Relaxed point defects in HfZrO4 (Cmmm)

Each is one defect in a periodic cell, named by the atoms that it adds and removes. Nearby atoms may have rearranged, and its site needn't be the most stable one. Unless it was free, the lattice is the bulk crystal's, which may come from another functional.

One interstitial He atom (HeHf8O32Zr8), relaxed in r2SCAN with the lattice free:
49
Lattice="-6.869 0.0363 -6.4737 0.0363 -6.8752 6.4737 -13.6653 -13.678 12.9473" pbc="T T T"
O -6.862 -1.277 -4.85
O -10.242 -4.706 -1.618
Zr -6.913 -3.389 -1.618
O -8.929 -6.781 0.037
Hf -6.839 -6.823 0.004
O -5.482 -3.361 -0.048
O -13.694 -8.116 1.613
Zr -10.334 -6.809 1.61
O -6.782 -5.494 1.612
O -3.462 -4.737 1.625
Hf -17.072 -10.222 3.24
Hf -10.236 -10.246 3.233
O -8.953 -6.755 3.188
Hf -6.873 -6.811 3.24
O -1.314 -3.45 3.199
O -12.322 -10.209 3.267
O -4.761 -6.873 3.286
O -17.105 -11.548 4.855
Zr -13.714 -10.216 4.855
O -10.202 -8.918 4.855
He -5.103 -8.557 4.855
O -7.109 -8.126 4.855
Zr -3.33 -6.842 4.855
O -12.322 -10.209 6.443
O -4.761 -6.873 6.424
Hf -13.705 -13.65 6.471
O -15.785 -13.594 6.523
O -8.146 -10.289 6.511
Hf -10.236 -10.246 6.477
Zr -17.167 -13.648 8.101
O -13.615 -12.333 8.098
O -10.294 -11.576 8.086
Zr -6.74 -10.261 8.084
O -3.382 -8.954 8.087
Hf -13.671 -13.662 9.707
O -11.587 -13.7 9.74
O -15.762 -13.62 9.673
O -8.123 -10.316 9.661
O -19.148 -17.038 9.759
O -16.798 -15.784 11.329
O -13.705 -14.991 11.329
Zr -10.195 -13.692 11.329
O -6.803 -12.361 11.329
Hf -17.036 -17.098 12.945
O -11.587 -13.7 12.918
O -14.956 -17.155 12.996
Zr -13.573 -17.1 14.574
O -10.215 -15.793 14.571
O -13.666 -19.204 17.803
